Relaxed surfaces of MgSiAl2P4 (I-42m)

Miller indices refer to the conventional cell with roughly a = 5.6 Å, c = 10.7 Å. A slab's termination, or an adsorbate's site, needn't be the most stable one. Unless it was free, the lattice is the bulk crystal's, which may come from another functional.

A (102) slab (10 Al, 5 Mg, 20 P and 5 Si atoms), relaxed in r2SCAN:
40
Lattice="5.5789 0 0 0 15.4201 0 0 0 22.1942" pbc="T T F"
P 1.184 3.757 6.967
P 1.621 7.537 6.96
P 1.245 14.971 7.142
P 1.429 11.122 7.24
Mg 2.513 1.705 7.423
Al 2.492 5.467 7.675
Si 2.518 9.296 7.801
Al 2.499 13.148 7.758
Si 0.107 15.071 9.044
P 4.396 1.508 9.104
Al 0.172 3.497 9.056
Mg 0.129 7.353 9.068
P 4.392 13.193 9.089
P 4.173 9.35 9.241
Al 0.068 11.196 9.207
P 4.216 5.332 9.253
Al 2.879 1.499 10.948
P 1.581 3.49 11.023
P 1.335 15.077 10.969
Si 2.911 5.328 11.097
Mg 2.853 13.038 11.097
P 1.581 7.166 11.172
Al 2.879 9.157 11.247
P 1.335 11 11.225
P 4.216 5.325 12.941
P 4.173 1.307 12.954
Al 0.068 14.881 12.987
Mg 0.129 3.303 13.126
Al 0.172 7.159 13.138
P 4.396 9.149 13.09
Si 0.107 11.006 13.15
P 4.392 12.883 13.106
Si 2.518 1.361 14.393
Al 2.499 12.929 14.436
Al 2.492 5.189 14.519
Mg 2.513 8.951 14.772
P 1.429 14.954 14.954
P 1.245 11.105 15.052
P 1.621 3.12 15.234
P 1.184 6.899 15.227

A (102) slab with H added as an adsorbate (20 Al, 1 H, 10 Mg, 40 P and 10 Si atoms), relaxed in r2SCAN with the first 48 atoms held:
81
Lattice="11.1578 0 0 0 15.4201 0 0 0 22.1942" pbc="T T F"
P 1.184 3.757 5.717
P 6.763 3.757 5.717
P 1.621 7.537 5.71
P 7.2 7.537 5.71
P 1.245 14.971 5.892
P 6.824 14.971 5.892
P 1.429 11.122 5.99
P 7.008 11.122 5.99
Mg 2.513 1.705 6.173
Mg 8.092 1.705 6.173
Al 2.492 5.467 6.425
Al 8.071 5.467 6.425
Al 2.499 13.148 6.508
Al 8.078 13.148 6.508
Si 2.518 9.296 6.551
Si 8.097 9.296 6.551
Al 0.172 3.497 7.806
Al 5.751 3.497 7.806
Mg 0.129 7.353 7.818
Mg 5.708 7.353 7.818
P 4.392 13.193 7.839
P 9.971 13.193 7.839
Si 0.107 15.071 7.794
Si 5.686 15.071 7.794
P 4.396 1.508 7.854
P 9.975 1.508 7.854
P 4.216 5.332 8.003
P 9.795 5.332 8.003
P 4.173 9.35 7.991
P 9.752 9.35 7.991
Al 0.068 11.196 7.957
Al 5.647 11.196 7.957
Al 2.879 1.499 9.698
Al 8.458 1.499 9.698
P 1.335 15.077 9.719
P 6.914 15.077 9.719
P 1.581 3.49 9.773
P 7.16 3.49 9.773
Si 2.911 5.328 9.847
Si 8.49 5.328 9.847
Mg 2.853 13.038 9.847
Mg 8.432 13.038 9.847
P 1.581 7.166 9.922
P 7.16 7.166 9.922
Al 2.879 9.157 9.997
Al 8.458 9.157 9.997
P 1.335 11 9.975
P 6.914 11 9.975
P 4.154 1.299 11.702
P 9.74 1.294 11.701
P 4.251 5.306 11.662
P 9.779 5.292 11.714
Al 0.073 7.169 11.765
P 4.419 9.151 11.819
P 4.385 12.892 11.849
Al 0.089 14.885 11.753
Al 5.667 14.89 11.755
Mg 0.141 3.263 11.871
Mg 5.738 3.254 11.872
Al 5.769 7.156 11.902
P 9.954 9.168 11.865
Si 0.107 11.023 11.897
Si 5.692 11.028 11.894
P 9.964 12.888 11.853
Si 2.463 1.328 13.1
Si 8.053 1.356 13.108
Al 2.585 4.965 13.218
Al 8.065 12.937 13.183
Al 2.492 12.951 13.185
Al 8.009 5.168 13.263
Mg 8.037 8.98 13.511
Mg 2.641 9.196 13.548
P 1.471 6.954 13.716
P 1.418 14.934 13.745
P 7.009 14.944 13.732
P 6.796 11.123 13.817
P 1.195 11.159 13.844
P 1.585 3.084 14.032
P 7.182 3.121 14.001
P 6.757 6.915 13.999
H 0.574 6.735 14.789

A (102) slab with H added as an adsorbate (20 Al, 1 H, 10 Mg, 40 P and 10 Si atoms, net moment 1 μB), relaxed in r2SCAN with the first 48 atoms held:
81
Lattice="11.1578 0 0 0 15.4201 0 0 0 22.1942" pbc="T T F"
P 1.184 3.757 5.717
P 6.763 3.757 5.717
P 1.621 7.537 5.71
P 7.2 7.537 5.71
P 1.245 14.971 5.892
P 6.824 14.971 5.892
P 1.429 11.122 5.99
P 7.008 11.122 5.99
Mg 2.513 1.705 6.173
Mg 8.092 1.705 6.173
Al 2.492 5.467 6.425
Al 8.071 5.467 6.425
Al 2.499 13.148 6.508
Al 8.078 13.148 6.508
Si 2.518 9.296 6.551
Si 8.097 9.296 6.551
Al 0.172 3.497 7.806
Al 5.751 3.497 7.806
Mg 0.129 7.353 7.818
Mg 5.708 7.353 7.818
P 4.392 13.193 7.839
P 9.971 13.193 7.839
Si 0.107 15.071 7.794
Si 5.686 15.071 7.794
P 4.396 1.508 7.854
P 9.975 1.508 7.854
P 4.216 5.332 8.003
P 9.795 5.332 8.003
P 4.173 9.35 7.991
P 9.752 9.35 7.991
Al 0.068 11.196 7.957
Al 5.647 11.196 7.957
Al 2.879 1.499 9.698
Al 8.458 1.499 9.698
P 1.335 15.077 9.719
P 6.914 15.077 9.719
P 1.581 3.49 9.773
P 7.16 3.49 9.773
Si 2.911 5.328 9.847
Si 8.49 5.328 9.847
Mg 2.853 13.038 9.847
Mg 8.432 13.038 9.847
P 1.581 7.166 9.922
P 7.16 7.166 9.922
Al 2.879 9.157 9.997
Al 8.458 9.157 9.997
P 1.335 11 9.975
P 6.914 11 9.975
P 4.152 1.296 11.685
P 9.75 1.282 11.715
P 4.236 5.321 11.68
P 9.781 5.339 11.701
Al 5.638 14.903 11.732
Mg 0.076 3.303 11.795
P 9.97 9.15 11.84
P 4.398 9.153 11.839
Al 0.106 14.872 11.76
Mg 5.708 3.258 11.875
Al 0.166 7.169 11.886
Al 5.756 7.17 11.883
Si 0.102 11.008 11.899
Si 5.679 11.021 11.899
P 4.378 12.891 11.87
P 9.971 12.886 11.85
Si 8.094 1.348 13.149
Al 2.487 12.924 13.234
Al 8.079 12.929 13.18
Al 8.045 5.185 13.267
Al 2.563 5.348 13.291
Si 2.881 1.164 13.496
Mg 2.522 8.985 13.524
Mg 8.083 8.956 13.518
P 1.808 3.151 13.704
P 1.418 14.92 13.74
P 6.999 14.949 13.708
P 1.222 11.094 13.811
P 6.821 11.108 13.803
P 7.199 3.113 13.989
P 1.165 6.95 14.004
P 6.75 6.903 13.979
H 1.149 3.101 14.952

A (102) slab with H added as an adsorbate (20 Al, 1 H, 10 Mg, 40 P and 10 Si atoms, net moment 1 μB), relaxed in r2SCAN with the first 48 atoms held:
81
Lattice="11.1578 0 0 0 15.4201 0 0 0 22.1942" pbc="T T F"
P 1.184 3.757 5.717
P 6.763 3.757 5.717
P 1.621 7.537 5.71
P 7.2 7.537 5.71
P 1.245 14.971 5.892
P 6.824 14.971 5.892
P 1.429 11.122 5.99
P 7.008 11.122 5.99
Mg 2.513 1.705 6.173
Mg 8.092 1.705 6.173
Al 2.492 5.467 6.425
Al 8.071 5.467 6.425
Al 2.499 13.148 6.508
Al 8.078 13.148 6.508
Si 2.518 9.296 6.551
Si 8.097 9.296 6.551
Al 0.172 3.497 7.806
Al 5.751 3.497 7.806
Mg 0.129 7.353 7.818
Mg 5.708 7.353 7.818
P 4.392 13.193 7.839
P 9.971 13.193 7.839
Si 0.107 15.071 7.794
Si 5.686 15.071 7.794
P 4.396 1.508 7.854
P 9.975 1.508 7.854
P 4.216 5.332 8.003
P 9.795 5.332 8.003
P 4.173 9.35 7.991
P 9.752 9.35 7.991
Al 0.068 11.196 7.957
Al 5.647 11.196 7.957
Al 2.879 1.499 9.698
Al 8.458 1.499 9.698
P 1.335 15.077 9.719
P 6.914 15.077 9.719
P 1.581 3.49 9.773
P 7.16 3.49 9.773
Si 2.911 5.328 9.847
Si 8.49 5.328 9.847
Mg 2.853 13.038 9.847
Mg 8.432 13.038 9.847
P 1.581 7.166 9.922
P 7.16 7.166 9.922
Al 2.879 9.157 9.997
Al 8.458 9.157 9.997
P 1.335 11 9.975
P 6.914 11 9.975
P 4.154 1.293 11.679
P 9.736 1.269 11.704
P 4.249 5.328 11.669
P 9.774 5.346 11.699
Al 5.643 14.896 11.738
Mg 0.034 3.297 11.799
P 9.973 9.148 11.841
P 4.398 9.155 11.838
P 9.977 12.887 11.849
Al 0.109 14.875 11.764
Mg 5.703 3.257 11.871
Al 0.169 7.167 11.887
Al 5.76 7.177 11.882
Si 0.105 11.007 11.901
Si 5.681 11.021 11.9
P 4.378 12.888 11.873
Si 8.088 1.344 13.147
Al 2.485 12.93 13.237
Al 8.087 12.929 13.182
Al 8.04 5.177 13.267
Al 2.572 5.314 13.286
Si 2.901 1.17 13.526
Mg 2.524 8.979 13.525
Mg 8.088 8.956 13.523
P 1.786 3.132 13.615
P 1.42 14.931 13.727
P 7.002 14.942 13.712
P 1.228 11.091 13.811
P 6.827 11.108 13.801
P 7.193 3.106 13.99
P 1.181 6.933 13.996
P 6.753 6.903 13.978
H 3.834 1.099 14.681

A (102) slab (20 Al, 10 Mg, 40 P and 10 Si atoms), relaxed in r2SCAN with the first 48 atoms held:
80
Lattice="11.1578 0 0 0 15.4201 0 0 0 22.1942" pbc="T T F"
P 1.184 3.757 5.717
P 6.763 3.757 5.717
P 1.621 7.537 5.71
P 7.2 7.537 5.71
P 1.245 14.971 5.892
P 6.824 14.971 5.892
P 1.429 11.122 5.99
P 7.008 11.122 5.99
Mg 2.513 1.705 6.173
Mg 8.092 1.705 6.173
Al 2.492 5.467 6.425
Al 8.071 5.467 6.425
Al 2.499 13.148 6.508
Al 8.078 13.148 6.508
Si 2.518 9.296 6.551
Si 8.097 9.296 6.551
Al 0.172 3.497 7.806
Al 5.751 3.497 7.806
Mg 0.129 7.353 7.818
Mg 5.708 7.353 7.818
P 4.392 13.193 7.839
P 9.971 13.193 7.839
Si 0.107 15.071 7.794
Si 5.686 15.071 7.794
P 4.396 1.508 7.854
P 9.975 1.508 7.854
P 4.216 5.332 8.003
P 9.795 5.332 8.003
P 4.173 9.35 7.991
P 9.752 9.35 7.991
Al 0.068 11.196 7.957
Al 5.647 11.196 7.957
Al 2.879 1.499 9.698
Al 8.458 1.499 9.698
P 1.335 15.077 9.719
P 6.914 15.077 9.719
P 1.581 3.49 9.773
P 7.16 3.49 9.773
Si 2.911 5.328 9.847
Si 8.49 5.328 9.847
Mg 2.853 13.038 9.847
Mg 8.432 13.038 9.847
P 1.581 7.166 9.922
P 7.16 7.166 9.922
Al 2.879 9.157 9.997
Al 8.458 9.157 9.997
P 1.335 11 9.975
P 6.914 11 9.975
P 4.173 1.306 11.702
P 9.751 1.307 11.703
P 4.215 5.324 11.691
P 9.791 5.325 11.695
Al 0.069 14.882 11.739
Al 5.648 14.881 11.739
P 4.397 9.149 11.839
P 9.972 9.15 11.843
Mg 0.127 3.305 11.872
Mg 5.708 3.301 11.868
Al 0.172 7.161 11.894
Al 5.749 7.158 11.889
Si 0.105 11.007 11.899
Si 5.686 11.007 11.9
P 4.393 12.884 11.854
P 9.97 12.884 11.857
Si 2.52 1.361 13.141
Si 8.096 1.36 13.142
Al 2.499 12.929 13.185
Al 8.078 12.93 13.191
Al 2.491 5.189 13.269
Al 8.064 5.19 13.273
Mg 2.516 8.955 13.522
Mg 8.085 8.954 13.521
P 1.433 14.956 13.705
P 7.006 14.954 13.705
P 1.246 11.105 13.802
P 6.821 11.107 13.805
P 1.622 3.12 13.983
P 7.197 3.117 13.985
P 1.187 6.902 13.978
P 6.757 6.901 13.979

A (102) slab (20 Al, 10 Mg, 40 P and 10 Si atoms), relaxed in HSE06+D4 with the first 48 atoms held:
80
Lattice="11.1578 0 0 0 15.4201 0 0 0 22.1942" pbc="T T F"
P 1.184 3.757 5.717
P 6.763 3.757 5.717
P 1.621 7.537 5.71
P 7.2 7.537 5.71
P 1.245 14.971 5.892
P 6.824 14.971 5.892
P 1.429 11.122 5.99
P 7.008 11.122 5.99
Mg 2.513 1.705 6.173
Mg 8.092 1.705 6.173
Al 2.492 5.467 6.425
Al 8.071 5.467 6.425
Al 2.499 13.148 6.508
Al 8.078 13.148 6.508
Si 2.518 9.296 6.551
Si 8.097 9.296 6.551
Al 0.172 3.497 7.806
Al 5.751 3.497 7.806
Mg 0.129 7.353 7.818
Mg 5.708 7.353 7.818
P 4.392 13.193 7.839
P 9.971 13.193 7.839
Si 0.107 15.071 7.794
Si 5.686 15.071 7.794
P 4.396 1.508 7.854
P 9.975 1.508 7.854
P 4.216 5.332 8.003
P 9.795 5.332 8.003
P 4.173 9.35 7.991
P 9.752 9.35 7.991
Al 0.068 11.196 7.957
Al 5.647 11.196 7.957
Al 2.879 1.499 9.698
Al 8.458 1.499 9.698
P 1.335 15.077 9.719
P 6.914 15.077 9.719
P 1.581 3.49 9.773
P 7.16 3.49 9.773
Si 2.911 5.328 9.847
Si 8.49 5.328 9.847
Mg 2.853 13.038 9.847
Mg 8.432 13.038 9.847
P 1.581 7.166 9.922
P 7.16 7.166 9.922
Al 2.879 9.157 9.997
Al 8.458 9.157 9.997
P 1.335 11 9.975
P 6.914 11 9.975
P 4.189 1.3 11.67
P 9.768 1.3 11.67
P 4.224 5.32 11.667
P 9.803 5.32 11.667
Al 0.062 14.869 11.709
Al 5.641 14.869 11.709
Mg 0.116 3.302 11.837
Mg 5.695 3.302 11.837
P 4.399 9.144 11.819
P 9.978 9.144 11.819
P 4.398 12.876 11.822
P 9.977 12.876 11.822
Al 0.162 7.157 11.857
Al 5.741 7.157 11.857
Si 0.098 11 11.874
Si 5.677 11 11.874
Si 2.524 1.346 13.084
Si 8.103 1.346 13.084
Al 2.495 12.921 13.128
Al 8.074 12.921 13.128
Al 2.48 5.178 13.21
Al 8.058 5.178 13.21
Mg 2.498 8.939 13.463
Mg 8.077 8.939 13.463
P 1.433 14.946 13.653
P 7.012 14.946 13.653
P 1.247 11.1 13.762
P 6.826 11.1 13.762
P 1.628 3.102 13.923
P 7.207 3.102 13.923
P 1.178 6.886 13.93
P 6.757 6.886 13.93

A (102) slab with H added as an adsorbate (20 Al, 1 H, 10 Mg, 40 P and 10 Si atoms), relaxed in HSE06+D4 with the first 48 atoms held:
81
Lattice="11.1578 0 0 0 15.4201 0 0 0 22.1942" pbc="T T F"
P 1.184 3.757 5.717
P 6.763 3.757 5.717
P 1.621 7.537 5.71
P 7.2 7.537 5.71
P 1.245 14.971 5.892
P 6.824 14.971 5.892
P 1.429 11.122 5.99
P 7.008 11.122 5.99
Mg 2.513 1.705 6.173
Mg 8.092 1.705 6.173
Al 2.492 5.467 6.425
Al 8.071 5.467 6.425
Al 2.499 13.148 6.508
Al 8.078 13.148 6.508
Si 2.518 9.296 6.551
Si 8.097 9.296 6.551
Al 0.172 3.497 7.806
Al 5.751 3.497 7.806
Mg 0.129 7.353 7.818
Mg 5.708 7.353 7.818
P 4.392 13.193 7.839
P 9.971 13.193 7.839
Si 0.107 15.071 7.794
Si 5.686 15.071 7.794
P 4.396 1.508 7.854
P 9.975 1.508 7.854
P 4.216 5.332 8.003
P 9.795 5.332 8.003
P 4.173 9.35 7.991
P 9.752 9.35 7.991
Al 0.068 11.196 7.957
Al 5.647 11.196 7.957
Al 2.879 1.499 9.698
Al 8.458 1.499 9.698
P 1.335 15.077 9.719
P 6.914 15.077 9.719
P 1.581 3.49 9.773
P 7.16 3.49 9.773
Si 2.911 5.328 9.847
Si 8.49 5.328 9.847
Mg 2.853 13.038 9.847
Mg 8.432 13.038 9.847
P 1.581 7.166 9.922
P 7.16 7.166 9.922
Al 2.879 9.157 9.997
Al 8.458 9.157 9.997
P 1.335 11 9.975
P 6.914 11 9.975
P 4.26 5.305 11.632
P 4.172 1.283 11.67
P 9.757 1.277 11.669
P 9.784 5.291 11.689
Al 0.064 7.168 11.731
Al 0.079 14.861 11.712
Al 5.659 14.866 11.715
Mg 0.109 3.268 11.818
Mg 5.71 3.258 11.821
P 4.424 9.144 11.795
P 9.958 9.162 11.842
P 4.393 12.876 11.816
P 9.972 12.872 11.82
Al 5.765 7.155 11.869
Si 0.104 11.012 11.868
Si 5.689 11.016 11.865
Si 2.484 1.309 13.053
Si 8.069 1.337 13.057
Al 2.566 4.947 13.142
Al 2.481 12.934 13.111
Al 8.055 12.92 13.113
Al 7.991 5.151 13.193
Mg 8.02 8.961 13.448
Mg 2.629 9.178 13.496
P 1.464 6.934 13.661
P 1.424 14.924 13.682
P 7.013 14.933 13.672
P 1.197 11.148 13.8
P 6.8 11.109 13.774
P 7.178 3.096 13.927
P 1.58 3.059 13.957
P 6.752 6.893 13.952
H 0.581 6.704 14.74
